Relaxed structures from a DFT study of SiH2I2 adsorbed on TiN(111), with a full layer of O in the places of the next N

They can include metastable forms and reference structures, such as a clean host or a free molecule. Learned potentials proposed many of the starting structures, and made any amorphous part.

A slab (H2I2N36O24SiTi48), relaxed in r2SCAN+rVV10 with the first 48 atoms held:
113
Lattice="10.3475 0 0 -5.1737 8.9612 0 0 0 30" pbc="T T F"
O 1.725 0 5
O 6.898 0 5
O -0.862 1.494 5
O 4.311 1.494 5
O 1.725 2.987 5
O 6.898 2.987 5
O -0.862 4.481 5
O 4.311 4.481 5
O -3.449 5.974 5
O 1.725 5.974 5
O -0.862 7.468 5
O 4.311 7.468 5
Ti 3.449 0 5.95
Ti 8.623 0 5.95
Ti 0.862 1.494 5.95
Ti 6.036 1.494 5.95
Ti -1.725 2.987 5.95
Ti 3.449 2.987 5.95
Ti 0.862 4.481 5.95
Ti 6.036 4.481 5.95
Ti -1.725 5.974 5.95
Ti 3.449 5.974 5.95
Ti -4.311 7.468 5.95
Ti 0.862 7.468 5.95
N 0 0 7.17
N 5.174 0 7.17
N 2.587 1.494 7.17
N 7.761 1.494 7.17
N 0 2.987 7.17
N 5.174 2.987 7.17
N -2.587 4.481 7.17
N 2.587 4.481 7.17
N 0 5.974 7.17
N 5.174 5.974 7.17
N -2.587 7.468 7.17
N 2.587 7.468 7.17
Ti 1.725 0 8.389
Ti 6.898 0 8.389
Ti -0.862 1.494 8.389
Ti 4.311 1.494 8.389
Ti 1.725 2.987 8.389
Ti 6.898 2.987 8.389
Ti -0.862 4.481 8.389
Ti 4.311 4.481 8.389
Ti -3.449 5.974 8.389
Ti 1.725 5.974 8.389
Ti -0.862 7.468 8.389
Ti 4.311 7.468 8.389
N 3.45 0.002 9.609
N 8.623 0.002 9.608
N 0.863 1.496 9.609
N 6.037 1.495 9.609
N -1.724 2.989 9.61
N 3.45 2.989 9.609
N 0.863 4.482 9.609
N 6.037 4.482 9.609
N -1.724 5.975 9.61
N 3.45 5.976 9.609
N -4.311 7.469 9.609
N 0.863 7.469 9.609
Ti 0 0.004 10.817
Ti 5.175 0.002 10.819
Ti 2.587 1.495 10.818
Ti 7.762 1.496 10.82
Ti 0.001 2.99 10.82
Ti 5.176 2.99 10.819
Ti -2.586 4.484 10.822
Ti 2.588 4.483 10.819
Ti 0.001 5.976 10.819
Ti 5.175 5.976 10.819
Ti -2.585 7.471 10.819
Ti 2.59 7.471 10.819
N 1.726 0.004 12.056
N 6.9 0.002 12.058
N -0.861 1.496 12.059
N 4.312 1.495 12.058
N 1.726 2.989 12.058
N 6.899 2.99 12.06
N -0.861 4.483 12.06
N 4.313 4.483 12.059
N -3.447 5.975 12.058
N 1.727 5.976 12.057
N -0.861 7.47 12.059
N 4.311 7.471 12.057
Ti 3.457 0.012 13.306
Ti 8.631 0.011 13.303
Ti 0.869 1.504 13.301
Ti 6.045 1.506 13.301
Ti -1.718 2.999 13.305
Ti 3.455 2.999 13.3
Ti 0.868 4.491 13.303
Ti 6.043 4.492 13.307
Ti -1.717 5.987 13.304
Ti 3.455 5.985 13.304
Ti -4.305 7.48 13.29
Ti 0.87 7.481 13.299
O 0 0.002 14.229
O 5.174 0.001 14.229
O 2.587 1.494 14.229
O 7.761 1.494 14.229
O 0.002 2.989 14.229
O 5.171 2.983 14.224
O -2.586 4.483 14.229
O 2.588 4.482 14.229
O 0.007 5.975 14.224
O 5.174 5.981 14.224
O -2.59 7.473 14.224
O 2.589 7.469 14.23
H -4.328 7.501 16.587
I 5.497 4.444 17.478
I -1.389 6.517 17.485
Si -3.817 6.643 17.674
H -4.149 7.193 19.002

A slab (H2I2N36O24SiTi48), relaxed in r2SCAN+rVV10 with the first 48 atoms held:
113
Lattice="10.3475 0 0 -5.1737 8.9612 0 0 0 30" pbc="T T F"
O 1.725 0 5
O 6.898 0 5
O -0.862 1.494 5
O 4.311 1.494 5
O 1.725 2.987 5
O 6.898 2.987 5
O -0.862 4.481 5
O 4.311 4.481 5
O -3.449 5.974 5
O 1.725 5.974 5
O -0.862 7.468 5
O 4.311 7.468 5
Ti 3.449 0 5.95
Ti 8.623 0 5.95
Ti 0.862 1.494 5.95
Ti 6.036 1.494 5.95
Ti -1.725 2.987 5.95
Ti 3.449 2.987 5.95
Ti 0.862 4.481 5.95
Ti 6.036 4.481 5.95
Ti -1.725 5.974 5.95
Ti 3.449 5.974 5.95
Ti -4.311 7.468 5.95
Ti 0.862 7.468 5.95
N 0 0 7.17
N 5.174 0 7.17
N 2.587 1.494 7.17
N 7.761 1.494 7.17
N 0 2.987 7.17
N 5.174 2.987 7.17
N -2.587 4.481 7.17
N 2.587 4.481 7.17
N 0 5.974 7.17
N 5.174 5.974 7.17
N -2.587 7.468 7.17
N 2.587 7.468 7.17
Ti 1.725 0 8.389
Ti 6.898 0 8.389
Ti -0.862 1.494 8.389
Ti 4.311 1.494 8.389
Ti 1.725 2.987 8.389
Ti 6.898 2.987 8.389
Ti -0.862 4.481 8.389
Ti 4.311 4.481 8.389
Ti -3.449 5.974 8.389
Ti 1.725 5.974 8.389
Ti -0.862 7.468 8.389
Ti 4.311 7.468 8.389
N 3.45 0.002 9.609
N 8.624 0.002 9.61
N 0.863 1.495 9.61
N 6.037 1.495 9.609
N -1.724 2.989 9.609
N 3.45 2.989 9.609
N 0.863 4.482 9.61
N 6.037 4.482 9.609
N -1.724 5.975 9.609
N 3.45 5.976 9.609
N -4.311 7.469 9.609
N 0.863 7.469 9.609
Ti 0.003 0.003 10.821
Ti 5.177 0.003 10.817
Ti 2.588 1.497 10.819
Ti 7.762 1.496 10.82
Ti 0.001 2.989 10.821
Ti 5.176 2.988 10.818
Ti -2.585 4.484 10.82
Ti 2.588 4.483 10.82
Ti 0 5.978 10.82
Ti 5.175 5.977 10.818
Ti -2.585 7.469 10.819
Ti 2.588 7.469 10.819
N 1.724 0.003 12.058
N 6.9 0.003 12.059
N -0.86 1.496 12.06
N 4.315 1.498 12.056
N 1.726 2.989 12.061
N 6.899 2.989 12.058
N -0.862 4.484 12.059
N 4.312 4.482 12.057
N -3.448 5.977 12.059
N 1.726 5.977 12.059
N -0.86 7.469 12.057
N 4.312 7.47 12.059
Ti 3.458 0.011 13.287
Ti 8.63 0.014 13.304
Ti 0.871 1.507 13.31
Ti 6.042 1.506 13.303
Ti -1.719 3 13.301
Ti 3.455 3 13.305
Ti 0.869 4.494 13.3
Ti 6.043 4.492 13.298
Ti -1.718 5.985 13.306
Ti 3.455 5.988 13.305
Ti -4.303 7.478 13.304
Ti 0.868 7.481 13.302
O 5.176 0.003 14.229
O 2.594 1.494 14.224
O 7.761 1.495 14.23
O -0.003 2.992 14.226
O 5.174 2.987 14.23
O -2.588 4.482 14.229
O 2.589 4.482 14.229
O 0 5.977 14.231
O 5.171 5.972 14.223
O -2.584 7.472 14.224
O 2.587 7.468 14.229
O -5.172 8.958 14.227
H -1.657 8.88 16.574
I 0.949 1.665 17.457
I -3.755 6.608 17.49
Si -2.65 8.775 17.661
H -2.011 8.86 18.989

A slab (H2I2N36O24SiTi48), relaxed in rev-vdW-DF2 with the first 48 atoms held:
113
Lattice="10.362 0 0 -5.181 8.9737 0 0 0 30.042" pbc="T T F"
O 1.727 0 5.007
O 6.908 0 5.007
O -0.863 1.496 5.007
O 4.317 1.496 5.007
O 1.727 2.991 5.007
O 6.908 2.991 5.007
O -0.863 4.487 5.007
O 4.317 4.487 5.007
O -3.454 5.982 5.007
O 1.727 5.982 5.007
O -0.863 7.479 5.007
O 4.317 7.479 5.007
Ti 3.454 0 5.958
Ti 8.635 0 5.958
Ti 0.863 1.496 5.958
Ti 6.045 1.496 5.958
Ti -1.727 2.991 5.958
Ti 3.454 2.991 5.958
Ti 0.863 4.487 5.958
Ti 6.045 4.487 5.958
Ti -1.727 5.982 5.958
Ti 3.454 5.982 5.958
Ti -4.317 7.479 5.958
Ti 0.863 7.479 5.958
N 0 0 7.18
N 5.181 0 7.18
N 2.591 1.496 7.18
N 7.772 1.496 7.18
N 0 2.991 7.18
N 5.181 2.991 7.18
N -2.591 4.487 7.18
N 2.591 4.487 7.18
N 0 5.982 7.18
N 5.181 5.982 7.18
N -2.591 7.479 7.18
N 2.591 7.479 7.18
Ti 1.727 0 8.401
Ti 6.908 0 8.401
Ti -0.863 1.496 8.401
Ti 4.317 1.496 8.401
Ti 1.727 2.991 8.401
Ti 6.908 2.991 8.401
Ti -0.863 4.487 8.401
Ti 4.317 4.487 8.401
Ti -3.454 5.982 8.401
Ti 1.727 5.982 8.401
Ti -0.863 7.479 8.401
Ti 4.317 7.479 8.401
N 3.455 0.002 9.622
N 8.636 0.002 9.622
N 0.864 1.497 9.622
N 6.045 1.497 9.622
N -1.726 2.993 9.622
N 3.455 2.993 9.622
N 0.865 4.489 9.622
N 6.045 4.488 9.623
N -1.726 5.984 9.622
N 3.455 5.984 9.622
N -4.317 7.479 9.622
N 0.865 7.48 9.622
Ti 0.002 0.002 10.834
Ti 5.183 0.003 10.834
Ti 2.591 1.499 10.834
Ti 7.773 1.499 10.834
Ti 0.002 2.994 10.835
Ti 5.182 2.994 10.836
Ti -2.588 4.49 10.835
Ti 2.593 4.49 10.835
Ti 0.001 5.986 10.834
Ti 5.183 5.986 10.836
Ti -2.59 7.48 10.833
Ti 2.592 7.481 10.835
N 1.727 0.002 12.071
N 6.909 0.002 12.073
N -0.861 1.498 12.072
N 4.319 1.5 12.071
N 1.729 2.993 12.074
N 6.91 2.994 12.073
N -0.862 4.489 12.073
N 4.319 4.489 12.074
N -3.453 5.984 12.074
N 1.728 5.986 12.073
N -0.862 7.479 12.071
N 4.319 7.48 12.073
Ti 3.46 0.01 13.307
Ti 8.642 0.01 13.315
Ti 0.87 1.507 13.321
Ti 6.052 1.506 13.318
Ti -1.722 3.003 13.321
Ti 3.46 3.003 13.321
Ti 0.869 4.498 13.317
Ti 6.05 4.497 13.321
Ti -1.722 5.994 13.318
Ti 3.461 5.993 13.319
Ti -4.31 7.489 13.319
Ti 0.87 7.489 13.322
O 0.001 0.002 14.257
O 5.178 0 14.251
O 2.591 1.492 14.252
O 7.776 1.497 14.251
O 0.001 2.992 14.256
O 5.183 2.99 14.254
O -2.589 4.488 14.256
O 2.589 4.492 14.252
O 0 5.986 14.257
O 5.181 5.984 14.257
O -2.59 7.48 14.256
O 2.591 7.48 14.256
H -1.743 8.885 16.674
I 3.129 3.026 17.539
I 6.46 0.699 17.566
Si 4.015 0.748 17.759
H 3.647 0.237 19.104

A slab (H2I2N36O24SiTi48), relaxed in vdW-DF2 with the first 48 atoms held:
113
Lattice="10.6041 0 0 -5.3021 9.1834 0 0 0 30.744" pbc="T T F"
O 1.768 0 5.124
O 7.069 0 5.124
O -0.883 1.531 5.124
O 4.418 1.531 5.124
O 1.768 3.061 5.124
O 7.069 3.061 5.124
O -0.883 4.592 5.124
O 4.418 4.592 5.124
O -3.535 6.122 5.124
O 1.768 6.122 5.124
O -0.883 7.653 5.124
O 4.418 7.653 5.124
Ti 3.534 0 6.098
Ti 8.837 0 6.098
Ti 0.883 1.531 6.098
Ti 6.186 1.531 6.098
Ti -1.768 3.061 6.098
Ti 3.534 3.061 6.098
Ti 0.883 4.592 6.098
Ti 6.186 4.592 6.098
Ti -1.768 6.122 6.098
Ti 3.534 6.122 6.098
Ti -4.418 7.653 6.098
Ti 0.883 7.653 6.098
N 0 0 7.348
N 5.302 0 7.348
N 2.651 1.531 7.348
N 7.953 1.531 7.348
N 0 3.061 7.348
N 5.302 3.061 7.348
N -2.651 4.592 7.348
N 2.651 4.592 7.348
N 0 6.122 7.348
N 5.302 6.122 7.348
N -2.651 7.653 7.348
N 2.651 7.653 7.348
Ti 1.768 0 8.597
Ti 7.069 0 8.597
Ti -0.883 1.531 8.597
Ti 4.418 1.531 8.597
Ti 1.768 3.061 8.597
Ti 7.069 3.061 8.597
Ti -0.883 4.592 8.597
Ti 4.418 4.592 8.597
Ti -3.535 6.122 8.597
Ti 1.768 6.122 8.597
Ti -0.883 7.653 8.597
Ti 4.418 7.653 8.597
N -1.766 3.063 9.832
N 3.535 3.063 9.832
N -4.418 7.654 9.831
N 0.885 7.654 9.831
N 3.535 0.002 9.852
N 8.837 0.002 9.852
N 0.884 1.532 9.852
N 6.187 1.532 9.852
N 0.884 4.593 9.853
N 6.186 4.593 9.853
N -1.766 6.123 9.852
N 3.536 6.123 9.853
Ti 2.667 1.561 11.092
Ti 7.971 1.56 11.091
Ti -0.029 3.064 11.089
Ti 5.273 3.064 11.089
Ti -2.634 4.568 11.089
Ti 2.668 4.568 11.09
Ti 0.016 6.153 11.092
Ti 5.319 6.152 11.092
Ti -2.681 7.654 11.086
Ti 2.622 7.657 11.089
Ti -5.285 9.159 11.088
Ti 0.017 9.16 11.086
N -0.888 1.544 12.35
N 4.413 1.545 12.349
N -0.871 7.654 12.348
N 1.782 3.064 12.353
N 7.084 3.064 12.35
N -0.889 4.582 12.354
N 4.413 4.582 12.355
N -3.54 6.135 12.351
N 1.761 6.137 12.351
N 4.432 7.655 12.351
N -3.542 9.173 12.351
N 1.762 9.174 12.352
Ti 3.539 0.007 13.559
Ti 8.842 0.01 13.569
Ti 0.889 1.54 13.57
Ti 6.194 1.537 13.565
Ti 0.885 4.602 13.569
Ti 6.188 4.602 13.572
Ti -1.762 6.131 13.569
Ti 3.542 6.132 13.569
Ti -1.763 3.073 13.789
Ti 3.539 3.073 13.798
Ti -4.412 7.664 13.785
Ti 0.892 7.662 13.787
O 2.661 1.541 14.564
O 7.965 1.548 14.565
O -0.013 3.062 14.571
O 5.292 3.058 14.567
O -2.643 4.582 14.572
O 2.656 4.586 14.568
O 0.008 6.142 14.57
O 5.312 6.139 14.57
O -2.664 7.655 14.571
O 2.638 7.656 14.571
O -5.294 9.173 14.572
O 0.003 9.173 14.564
H -1.726 9.124 17.029
I 6.666 0.503 17.971
I 3.408 3.076 17.966
Si 4.182 0.706 18.135
H 3.766 0.188 19.45
